Relaxed point defects in Ga12P9SbAs2 (Cm)

Each is one defect in a periodic cell, named by the atoms that it adds and removes. Nearby atoms may have rearranged, and its site needn't be the most stable one. Unless it was free, the lattice is the bulk crystal's, which may come from another functional.

P in place of one Ga atom (As6Ga35P28Sb3, charge +2), loosely relaxed in r2SCAN+rVV10:
72
Lattice="0 11.6738 0 10.1138 5.8369 -0.0008 0.001 0 -12.8545" pbc="T T T"
Ga 2.193 7.775 -12.851
Ga 2.19 3.898 -12.844
Ga 2.188 11.676 -12.849
P 2.295 3.897 -10.452
P 2.288 7.761 -10.456
Sb 8.95 7.824 -10.461
P 5.57 9.748 -10.48
P 2.258 11.67 -10.461
Sb 9.021 11.671 -10.498
P 5.576 13.592 -10.479
Sb 8.966 15.531 -10.466
P 5.688 5.827 -10.417
Ga 4.518 3.84 -9.686
Ga 4.507 7.823 -9.693
Ga 4.463 11.673 -9.712
Ga 1.31 1.931 -9.534
Ga 1.293 5.825 -9.533
P 7.72 5.828 -9.517
Ga 1.321 9.729 -9.528
Ga 7.646 13.572 -9.451
Ga 7.637 9.785 -9.447
As 4.485 3.876 -7.252
P 7.855 5.841 -7.275
As 4.483 7.811 -7.259
As 4.486 11.683 -7.26
P 1.142 1.945 -7.19
P 1.13 5.834 -7.183
P 1.149 9.726 -7.186
P 7.848 9.762 -7.136
P 7.855 13.606 -7.138
Ga 9.017 7.831 -6.465
Ga 9.021 15.534 -6.467
Ga 2.205 3.898 -6.369
Ga 5.599 5.844 -6.43
Ga 2.206 7.771 -6.369
Ga 5.631 9.746 -6.362
Ga 2.215 11.676 -6.367
Ga 9.016 11.681 -6.395
Ga 5.64 13.615 -6.36
P 5.62 5.833 -4.075
P 8.998 7.774 -4.078
P 8.999 15.566 -4.08
P 2.248 3.885 -4.01
P 2.248 7.775 -4.011
P 5.599 9.728 -4.022
P 2.242 11.668 -4.011
P 9.008 11.67 -4.027
P 5.603 13.611 -4.02
Ga 4.504 3.894 -3.27
Ga 7.857 5.833 -3.335
Ga 4.503 7.771 -3.27
Ga 7.849 9.72 -3.299
Ga 4.487 11.669 -3.252
Ga 7.851 13.619 -3.298
Ga 1.133 1.939 -3.236
Ga 1.143 5.829 -3.228
Ga 1.134 9.722 -3.238
P 7.873 5.845 -0.964
P 1.139 5.835 -0.853
P 7.866 9.738 -0.929
P 7.868 13.632 -0.927
P 1.126 1.947 -0.843
As 4.501 3.901 -0.802
As 4.503 7.784 -0.804
P 1.133 9.726 -0.845
As 4.489 11.681 -0.811
Ga 8.976 7.78 -0.259
Ga 8.983 15.587 -0.262
Ga 8.996 11.683 -0.239
Ga 5.724 5.84 -0.02
Ga 5.691 9.741 -0.004
Ga 5.694 13.619 -0.002

P in place of one Ga atom (As6Ga35P28Sb3, charge +1, atomic moments summing to 0.5 μB), loosely relaxed in r2SCAN+rVV10:
72
Lattice="0 11.6738 0 10.1138 5.8369 -0.0008 0.001 0 -12.8545" pbc="T T T"
Ga 5.691 13.617 -12.854
Ga 2.185 3.895 -12.845
Ga 2.178 7.783 -12.84
Ga 2.185 11.676 -12.841
P 2.275 3.894 -10.458
P 5.577 5.799 -10.52
Sb 9.011 7.825 -10.491
P 5.587 9.713 -10.478
P 2.274 11.668 -10.454
Sb 8.997 11.721 -10.482
P 5.571 13.586 -10.478
P 2.26 7.786 -10.45
Sb 8.906 15.658 -10.432
Ga 4.492 3.848 -9.725
Ga 4.491 7.78 -9.723
Ga 4.485 11.646 -9.718
Ga 1.314 1.931 -9.54
Ga 1.282 5.831 -9.548
P 7.629 5.939 -9.466
Ga 1.272 9.749 -9.531
Ga 7.682 9.767 -9.479
Ga 7.649 13.647 -9.455
As 4.506 3.879 -7.274
As 4.512 7.777 -7.273
As 4.5 11.668 -7.264
P 1.157 1.94 -7.19
P 1.141 5.827 -7.19
P 7.934 5.808 -7.163
P 1.158 9.713 -7.18
P 7.869 9.728 -7.152
P 7.869 13.606 -7.134
Ga 2.228 3.892 -6.38
Ga 5.667 5.827 -6.426
Ga 2.232 7.762 -6.379
Ga 9.034 7.8 -6.429
Ga 5.65 9.726 -6.38
Ga 2.225 11.666 -6.373
Ga 9.017 11.664 -6.412
Ga 5.648 13.61 -6.374
Ga 9.044 15.517 -6.404
P 5.621 5.825 -4.071
P 9.01 7.779 -4.05
P 2.249 3.884 -4.02
P 2.248 7.774 -4.016
P 5.611 9.718 -4.035
P 2.248 11.662 -4.012
P 9.009 11.668 -4.035
P 5.611 13.602 -4.03
P 9.009 15.554 -4.035
Ga 4.502 3.879 -3.287
Ga 7.859 5.833 -3.319
Ga 4.501 7.769 -3.284
Ga 7.856 9.724 -3.291
Ga 4.497 11.659 -3.26
Ga 7.856 13.614 -3.283
Ga 1.146 1.937 -3.231
Ga 1.143 5.828 -3.229
Ga 1.139 9.719 -3.222
P 7.843 5.866 -0.955
P 1.132 5.838 -0.852
P 7.863 9.751 -0.927
P 7.867 13.642 -0.915
P 1.128 1.945 -0.85
As 4.484 3.878 -0.834
As 4.477 7.798 -0.829
P 1.115 9.733 -0.833
As 4.488 11.676 -0.813
Ga 8.977 7.795 -0.257
Ga 8.992 11.692 -0.219
Ga 8.959 15.616 -0.228
Ga 5.659 5.837 -0.053
Ga 5.689 9.733 0

As in place of one Ga atom (As7Ga35P27Sb3, charge +2), relaxed in r2SCAN+rVV10:
72
Lattice="0 11.6738 0 10.1138 5.8369 -0.0008 0.001 0 -12.8545" pbc="T T T"
Ga 2.192 7.775 -12.851
Ga 2.189 3.898 -12.845
Ga 2.187 11.676 -12.85
P 2.288 3.895 -10.453
P 5.606 5.835 -10.453
P 2.286 7.764 -10.457
Sb 8.985 7.886 -10.492
P 5.568 9.749 -10.481
P 2.253 11.672 -10.46
Sb 9.019 11.663 -10.501
P 5.574 13.599 -10.48
Sb 9.009 15.456 -10.497
Ga 4.503 3.845 -9.695
Ga 4.496 7.828 -9.695
Ga 4.461 11.677 -9.716
Ga 1.312 1.937 -9.532
Ga 1.292 5.827 -9.535
As 7.747 5.821 -9.525
Ga 1.326 9.727 -9.522
Ga 7.63 9.787 -9.442
Ga 7.642 13.558 -9.448
As 4.49 3.881 -7.258
As 4.487 7.808 -7.259
As 4.489 11.684 -7.265
P 1.141 1.946 -7.188
P 1.133 5.834 -7.187
P 7.867 5.842 -7.171
P 1.147 9.726 -7.182
P 7.851 9.758 -7.134
P 7.858 13.611 -7.137
Ga 2.21 3.898 -6.374
Ga 5.598 5.845 -6.41
Ga 2.21 7.771 -6.372
Ga 9.025 7.835 -6.434
Ga 5.632 9.747 -6.365
Ga 2.218 11.678 -6.371
Ga 9.018 11.682 -6.401
Ga 5.639 13.618 -6.365
Ga 9.027 15.53 -6.434
P 5.615 5.833 -4.06
P 9 7.775 -4.055
P 9.001 15.56 -4.056
P 2.248 3.886 -4.016
P 2.249 7.773 -4.016
P 5.598 9.729 -4.027
P 2.244 11.668 -4.015
P 9.008 11.668 -4.034
P 5.602 13.611 -4.026
Ga 4.5 3.889 -3.271
Ga 7.855 5.831 -3.318
Ga 4.5 7.775 -3.272
Ga 7.846 9.725 -3.301
Ga 4.487 11.67 -3.255
Ga 7.848 13.611 -3.299
Ga 1.14 1.939 -3.236
Ga 1.143 5.829 -3.23
Ga 1.142 9.72 -3.241
P 1.138 5.835 -0.855
P 7.87 5.844 -0.945
P 1.14 9.725 -0.853
P 7.861 9.742 -0.935
P 7.864 13.626 -0.933
P 1.132 1.948 -0.849
As 4.495 3.897 -0.81
As 4.498 7.79 -0.811
As 4.488 11.683 -0.812
Ga 8.981 7.788 -0.275
Ga 8.99 15.576 -0.279
Ga 8.995 11.682 -0.244
Ga 5.705 5.841 -0.03
Ga 5.69 9.742 -0.005
Ga 5.692 13.621 -0.003

Sb in place of one Ga atom (As6Ga35P27Sb4, charge +2), loosely relaxed in r2SCAN+rVV10:
72
Lattice="0 11.6738 0 10.1138 5.8369 -0.0008 0.001 0 -12.8545" pbc="T T T"
Ga 2.186 7.778 -12.851
Ga 2.182 3.896 -12.844
Ga 2.188 11.678 -12.849
P 2.273 3.893 -10.454
P 5.476 5.845 -10.519
P 2.277 7.765 -10.458
Sb 9.047 7.963 -10.536
P 5.568 9.746 -10.481
P 2.264 11.678 -10.459
Sb 9.003 11.654 -10.491
P 5.582 13.615 -10.48
Sb 9.092 15.356 -10.542
Ga 4.47 3.844 -9.702
Ga 4.472 7.839 -9.695
Ga 4.475 11.685 -9.722
Ga 1.324 1.94 -9.525
Ga 1.281 5.827 -9.537
Sb 7.762 5.811 -9.538
Ga 1.355 9.729 -9.514
Ga 7.63 9.78 -9.44
Ga 7.65 13.548 -9.446
As 4.493 3.888 -7.262
As 4.493 7.803 -7.257
As 4.494 11.685 -7.271
P 1.144 1.945 -7.183
P 1.136 5.835 -7.19
P 1.153 9.728 -7.177
P 7.856 9.751 -7.134
P 7.863 13.616 -7.136
P 7.872 5.84 -7.038
Ga 2.213 3.899 -6.375
Ga 5.586 5.843 -6.368
Ga 2.214 7.77 -6.373
Ga 9.035 7.843 -6.406
Ga 5.635 9.748 -6.369
Ga 2.227 11.678 -6.37
Ga 9.02 11.681 -6.409
Ga 5.64 13.62 -6.371
Ga 9.041 15.519 -6.405
P 2.243 3.887 -4.019
P 5.605 5.833 -4.026
P 2.244 7.771 -4.019
P 9.004 7.78 -4.036
P 5.6 9.731 -4.032
P 2.249 11.669 -4.018
P 9.008 11.667 -4.042
P 5.604 13.611 -4.033
P 9.008 15.553 -4.037
Ga 4.49 3.879 -3.273
Ga 7.856 5.828 -3.304
Ga 4.491 7.786 -3.275
Ga 7.845 9.731 -3.301
Ga 4.491 11.672 -3.257
Ga 7.848 13.603 -3.3
Ga 1.147 1.939 -3.238
Ga 1.139 5.829 -3.228
Ga 1.151 9.721 -3.242
P 1.137 1.946 -0.858
P 1.131 5.836 -0.852
P 7.865 5.843 -0.928
P 1.147 9.729 -0.862
P 7.857 9.748 -0.941
P 7.86 13.621 -0.941
As 4.482 3.883 -0.822
As 4.484 7.805 -0.823
As 4.49 11.684 -0.811
Ga 8.986 7.797 -0.298
Ga 8.996 15.566 -0.302
Ga 8.988 11.682 -0.233
Ga 5.671 5.843 -0.072
Ga 5.69 9.742 -0.004
Ga 5.693 13.624 -0.003

Sb in place of one Ga atom (As6Ga35P27Sb4, charge +1, atomic moments summing to 0.5 μB), loosely relaxed in r2SCAN+rVV10:
72
Lattice="0 11.6738 0 10.1138 5.8369 -0.0008 0.001 0 -12.8545" pbc="T T T"
Ga 5.689 9.739 -12.851
Ga 2.176 3.891 -12.84
Ga 2.173 7.787 -12.838
Ga 2.188 11.677 -12.841
Ga 5.693 13.619 -12.849
P 5.285 5.814 -10.678
P 2.224 3.871 -10.453
P 2.221 7.799 -10.45
Sb 9.042 7.886 -10.544
P 5.584 9.709 -10.476
P 2.286 11.667 -10.453
Sb 8.985 11.696 -10.487
P 5.581 13.604 -10.474
Sb 9.003 15.543 -10.502
Ga 4.427 3.835 -9.741
Ga 4.434 7.803 -9.735
Ga 4.499 11.657 -9.723
Ga 1.265 5.831 -9.552
Ga 1.297 1.91 -9.529
Ga 1.286 9.755 -9.521
Ga 7.683 9.762 -9.48
Ga 7.678 13.625 -9.473
Sb 7.529 5.92 -9.421
As 4.541 3.902 -7.285
As 4.541 7.767 -7.28
As 4.516 11.674 -7.272
P 1.175 1.946 -7.181
P 1.152 5.831 -7.198
P 1.178 9.717 -7.172
P 7.89 9.726 -7.155
P 7.891 13.618 -7.148
P 7.984 5.821 -6.869
Ga 2.257 3.901 -6.399
Ga 2.255 7.76 -6.391
Ga 9.078 7.841 -6.355
Ga 5.667 9.73 -6.396
Ga 2.245 11.672 -6.371
Ga 9.026 11.67 -6.419
Ga 5.667 13.617 -6.39
Ga 5.677 5.835 -6.347
Ga 9.086 15.49 -6.347
P 5.618 9.724 -4.052
P 2.251 3.886 -4.038
P 5.602 5.828 -4.012
P 2.251 7.772 -4.031
P 9.023 7.795 -3.997
P 2.258 11.667 -4.014
P 9.015 11.668 -4.042
P 5.62 13.607 -4.047
P 9.029 15.535 -3.993
Ga 4.489 3.863 -3.288
Ga 7.866 5.827 -3.315
Ga 4.491 7.793 -3.287
Ga 7.854 9.738 -3.286
Ga 4.508 11.666 -3.269
Ga 7.857 13.6 -3.279
Ga 1.163 1.943 -3.226
Ga 1.149 5.827 -3.233
Ga 1.163 9.717 -3.221
P 1.13 1.942 -0.854
As 4.464 3.855 -0.852
P 1.134 5.837 -0.853
P 7.838 5.852 -0.948
As 4.459 7.831 -0.851
P 7.856 9.753 -0.931
P 7.861 13.627 -0.921
P 1.127 9.735 -0.846
As 4.491 11.681 -0.817
Ga 8.973 7.791 -0.291
Ga 8.97 15.592 -0.264
Ga 8.993 11.686 -0.219
Ga 5.616 5.843 -0.146

Ga in place of one P atom (As6Ga37P26Sb3, charge -1, atomic moments summing to 0.6 μB), relaxed in r2SCAN+rVV10:
72
Lattice="0 11.6738 0 10.1138 5.8369 -0.0008 0.001 0 -12.8545" pbc="T T T"
Ga 5.699 5.84 -12.853
Ga 2.199 3.893 -12.824
Ga 2.197 7.786 -12.833
Ga 5.686 9.735 -12.837
Ga 2.188 11.675 -12.84
Ga 5.694 13.63 -12.836
P 5.589 5.829 -10.472
P 2.283 7.79 -10.454
Sb 8.995 7.773 -10.48
P 5.576 9.721 -10.469
Sb 8.993 11.671 -10.485
P 5.574 13.609 -10.471
Sb 8.993 15.567 -10.485
P 2.288 3.873 -10.449
P 2.277 11.669 -10.442
Ga 4.497 3.883 -9.719
Ga 4.492 7.773 -9.721
Ga 4.491 11.665 -9.714
Ga 1.298 5.828 -9.582
Ga 1.278 1.939 -9.544
Ga 7.695 5.832 -9.48
Ga 1.275 9.72 -9.547
Ga 7.689 9.716 -9.505
Ga 7.686 13.623 -9.511
As 4.501 3.895 -7.266
As 4.503 7.794 -7.265
As 4.504 11.682 -7.259
P 1.138 1.953 -7.184
P 1.153 5.843 -7.247
P 7.87 5.852 -7.151
P 1.138 9.73 -7.186
P 7.873 9.746 -7.193
P 7.868 13.637 -7.202
Ga 2.215 3.916 -6.38
Ga 5.648 5.843 -6.383
Ga 2.217 7.771 -6.385
Ga 8.999 7.813 -6.424
Ga 5.674 9.736 -6.386
Ga 2.22 11.679 -6.381
Ga 9.031 11.702 -6.432
Ga 5.671 13.63 -6.38
Ga 8.999 15.565 -6.422
Ga 9.026 11.679 -4.07
P 2.278 3.875 -4.018
P 5.611 5.83 -4.033
P 2.245 7.752 -4.019
P 9.007 7.775 -4.045
P 5.603 9.721 -4.035
P 2.234 11.656 -4.019
P 5.585 13.63 -4.034
P 8.986 15.546 -4.043
Ga 4.493 3.872 -3.275
Ga 7.864 5.821 -3.298
Ga 4.484 7.774 -3.275
Ga 4.489 11.675 -3.278
Ga 7.809 13.571 -3.277
Ga 1.148 1.946 -3.239
Ga 1.133 5.771 -3.21
Ga 1.126 9.698 -3.244
Ga 7.833 9.695 -3.231
P 1.138 1.951 -0.854
P 7.873 5.848 -0.935
P 1.134 9.725 -0.858
P 7.86 9.731 -0.887
P 7.85 13.65 -0.908
As 4.496 3.897 -0.819
P 1.168 5.833 -0.828
As 4.497 7.788 -0.821
As 4.493 11.683 -0.819
Ga 8.996 7.788 -0.21
Ga 9.004 11.704 -0.223
Ga 8.99 15.579 -0.213

Ga in place of one As atom (As5Ga37P27Sb3, charge -1, atomic moments summing to 0.6 μB), relaxed in r2SCAN+rVV10:
72
Lattice="0 11.6738 0 10.1138 5.8369 -0.0008 0.001 0 -12.8545" pbc="T T T"
Ga 2.183 3.872 -12.851
Ga 5.683 5.851 -12.851
Ga 2.195 7.812 -12.851
Ga 5.731 9.859 -12.823
Ga 2.239 11.714 -12.83
Ga 5.728 13.568 -12.792
P 2.271 3.88 -10.454
P 5.581 5.821 -10.472
P 2.275 7.781 -10.455
Sb 8.98 7.778 -10.486
Sb 8.986 11.667 -10.485
Sb 8.981 15.558 -10.484
P 5.6 9.702 -10.447
P 2.251 11.67 -10.43
P 5.589 13.607 -10.434
Ga 4.482 3.88 -9.726
Ga 4.488 7.767 -9.727
Ga 4.473 11.644 -9.725
Ga 1.264 1.933 -9.551
Ga 1.274 5.829 -9.566
Ga 1.266 9.72 -9.557
Ga 7.693 5.833 -9.493
Ga 7.7 9.721 -9.48
Ga 7.703 13.611 -9.483
As 4.493 3.895 -7.27
As 4.492 7.779 -7.27
As 4.49 11.672 -7.27
P 1.127 1.95 -7.194
P 1.139 5.833 -7.194
P 7.86 5.841 -7.154
P 1.128 9.717 -7.198
P 7.876 9.735 -7.154
P 7.877 13.619 -7.156
Ga 2.216 3.886 -6.377
Ga 5.64 5.839 -6.374
Ga 2.215 7.782 -6.378
Ga 9.003 7.787 -6.416
Ga 5.652 9.724 -6.398
Ga 2.201 11.671 -6.396
Ga 9.012 11.676 -6.414
Ga 5.652 13.622 -6.402
Ga 9.004 15.568 -6.42
P 5.599 9.722 -4.069
P 2.241 11.662 -4.056
P 5.605 13.603 -4.071
P 2.244 3.875 -4.013
P 5.596 5.829 -4.023
P 2.241 7.776 -4.014
P 9 7.773 -4.042
P 9.002 11.661 -4.039
P 8.998 15.554 -4.042
Ga 4.503 3.86 -3.261
Ga 7.849 5.829 -3.287
Ga 4.498 7.793 -3.253
Ga 7.832 9.715 -3.286
Ga 7.835 13.608 -3.291
Ga 1.14 1.915 -3.221
Ga 1.139 5.825 -3.227
Ga 1.138 9.735 -3.226
Ga 4.486 11.663 -3.217
P 1.159 5.842 -0.851
P 7.859 5.844 -0.926
P 7.882 9.73 -0.928
P 7.876 13.616 -0.928
P 1.103 1.938 -0.846
As 4.502 3.854 -0.805
As 4.511 7.84 -0.8
P 1.123 9.754 -0.846
Ga 4.444 11.677 -0.846
Ga 8.983 7.803 -0.224
Ga 9.01 11.671 -0.227
Ga 8.989 15.573 -0.219

Ga in place of one Sb atom (As16Ga97P72Sb7, charge -2), relaxed in r2SCAN+rVV10:
192
Lattice="-0.001 -7.7826 12.8545 -0.001 7.7826 12.8545 -20.2277 0 0.0016" pbc="T T T"
Ga -18.026 0.001 0.023
Ga -4.428 0.004 0.009
P -17.936 -0.001 2.409
Ga -11.217 -0.002 2.352
P -4.526 0.004 2.385
Ga -15.701 -0.001 3.097
Ga -9.043 0.002 3.233
Ga -18.939 -1.946 3.295
Ga -12.437 -1.731 3.318
Ga -12.437 1.73 3.319
Ga -18.94 1.945 3.293
Ga -2.419 0.004 3.363
As -5.639 -1.941 5.583
As -15.728 0 5.573
P -9.001 0.004 5.641
As -5.637 1.949 5.581
P -19.096 -1.943 5.661
P -12.367 -1.942 5.684
P -2.258 0.001 5.703
P -19.096 1.945 5.66
P -12.366 1.944 5.685
Ga -11.24 -3.873 6.428
Ga -1.111 -1.944 6.431
Ga -11.234 0.002 6.434
Ga -1.111 1.946 6.431
Ga -11.24 3.876 6.429
Ga -18.007 -3.89 6.468
Ga -4.485 -3.881 6.465
Ga -14.563 -1.942 6.463
Ga -7.931 -1.921 6.461
Ga -17.994 0.001 6.463
Ga -4.485 0.004 6.461
Ga -14.562 1.94 6.464
Ga -7.929 1.929 6.458
Ga -18.006 3.89 6.467
Ga -4.484 3.889 6.465
P -17.974 -3.892 8.838
P -11.219 -3.892 8.809
P -4.505 -3.886 8.822
P -14.613 -1.946 8.823
P -7.871 -1.942 8.835
P -1.102 -1.942 8.812
P -17.972 0 8.836
P -11.218 0.002 8.821
P -4.507 0.003 8.819
P -14.612 1.946 8.824
P -7.871 1.948 8.833
P -1.102 1.949 8.812
P -17.973 3.892 8.838
P -11.218 3.895 8.81
P -4.505 3.893 8.821
Ga -15.72 -3.892 9.603
Ga -8.981 -3.888 9.634
Ga -2.26 -3.888 9.565
Ga -19.081 -1.945 9.627
Ga -12.363 -1.946 9.574
Ga -5.631 -1.942 9.598
Ga -15.72 -0.001 9.601
Ga -8.98 0.003 9.634
Ga -2.262 0.003 9.563
Ga -19.081 1.946 9.627
Ga -12.363 1.949 9.575
Ga -5.631 1.948 9.597
Ga -15.721 3.891 9.603
Ga -8.981 3.892 9.635
Ga -2.261 3.895 9.565
P -12.353 -5.862 11.926
P -2.251 -3.889 11.926
P -12.361 -1.952 11.934
P -2.252 0.002 11.925
P -12.361 1.957 11.935
P -2.25 3.894 11.927
P -12.354 5.865 11.925
P -19.097 -5.837 12.009
As -5.639 -5.833 12.048
P -8.994 -3.899 12.01
P -19.096 -1.946 12.007
P -8.984 0.006 12.012
P -19.096 1.946 12.007
As -5.63 1.952 12.049
P -8.993 3.91 12.01
P -19.097 5.839 12.009
As -5.638 5.84 12.048
As -15.736 -3.902 12.051
As -5.631 -1.944 12.05
As -15.735 -0.001 12.051
As -15.736 3.9 12.052
Ga -1.127 -5.835 12.641
Ga -1.127 -1.943 12.639
Ga -11.25 0.003 12.641
Ga -1.126 1.948 12.638
Ga -1.126 5.84 12.642
Ga -11.259 -3.913 12.664
Ga -11.258 3.919 12.664
Ga -7.955 -5.858 12.894
Ga -14.508 -5.841 12.884
Ga -18.033 -3.891 12.88
Ga -4.426 -3.894 12.865
Ga -14.529 -1.953 12.87
Ga -7.945 -1.952 12.878
Ga -18.035 -0.001 12.878
Ga -4.427 0.004 12.865
Ga -14.529 1.951 12.87
Ga -7.945 1.965 12.877
Ga -18.034 3.892 12.879
Ga -4.425 3.9 12.866
Ga -14.508 5.841 12.883
Ga -7.952 5.867 12.895
Sb -1.12 -5.835 15.232
P -4.52 -3.886 15.241
P -14.631 -1.95 15.245
Sb -1.122 -1.939 15.23
Sb -11.248 0.001 15.228
P -4.533 0.004 15.242
P -14.631 1.95 15.245
Sb -1.121 1.944 15.23
P -4.519 3.894 15.241
Sb -1.118 5.843 15.233
P -7.839 -5.864 15.269
P -14.604 -5.834 15.251
Sb -11.277 -3.955 15.25
P -17.939 -3.888 15.266
P -7.844 -1.949 15.263
P -17.936 0 15.266
P -7.843 1.955 15.261
P -17.938 3.886 15.265
Sb -11.276 3.954 15.25
P -14.601 5.832 15.252
P -7.836 5.869 15.27
Ga -5.641 -5.832 15.969
Ga -15.712 -3.913 15.971
Ga -5.633 -1.946 15.976
Ga -15.715 -0.002 15.977
Ga -5.633 1.954 15.976
Ga -15.712 3.911 15.971
Ga -5.639 5.839 15.97
Ga -8.86 -3.915 16.121
Ga -8.848 0.004 16.142
Ga -8.858 3.921 16.12
Ga -2.414 -3.887 16.218
Ga -12.506 -1.97 16.212
Ga -18.947 -1.946 16.15
Ga -2.423 0.003 16.218
Ga -18.947 1.945 16.152
Ga -12.505 1.969 16.211
Ga -2.412 3.894 16.217
As -15.736 -3.902 18.436
As -5.636 -1.944 18.44
As -15.74 -0.002 18.438
As -5.637 1.952 18.44
As -15.737 3.898 18.437
P -8.996 -3.896 18.501
P -19.101 -1.948 18.516
P -8.993 0.004 18.509
P -19.102 1.947 18.517
P -8.996 3.905 18.499
P -2.259 -3.89 18.558
P -12.369 -1.947 18.554
P -2.26 0.001 18.557
P -12.369 1.948 18.553
P -2.259 3.893 18.557
Ga -14.587 -1.952 19.319
Ga -7.926 -1.953 19.317
Ga -1.115 -1.945 19.288
Ga -18.014 -0.001 19.321
Ga -11.237 0.001 19.294
Ga -4.486 0.004 19.321
Ga -14.587 1.949 19.319
Ga -1.116 1.947 19.289
Ga -7.926 1.962 19.317
P -14.615 -1.945 21.672
P -7.872 -1.945 21.686
P -1.102 -1.942 21.669
P -17.975 0.001 21.689
P -11.221 0.001 21.668
P -4.506 0.002 21.676
P -14.614 1.945 21.671
P -7.872 1.95 21.685
P -1.103 1.948 21.67
Ga -12.369 -1.947 22.443
Ga -2.262 0.003 22.422
Ga -12.367 1.948 22.443
Ga -19.082 -1.944 22.484
Ga -5.63 -1.943 22.454
Ga -15.722 0 22.458
Ga -8.98 0.002 22.499
Ga -19.083 1.945 22.485
Ga -5.63 1.949 22.454
P -2.253 0.002 24.783
As -15.73 0 24.903
P -9.022 0.003 24.856
Ga -11.255 0.002 25.702
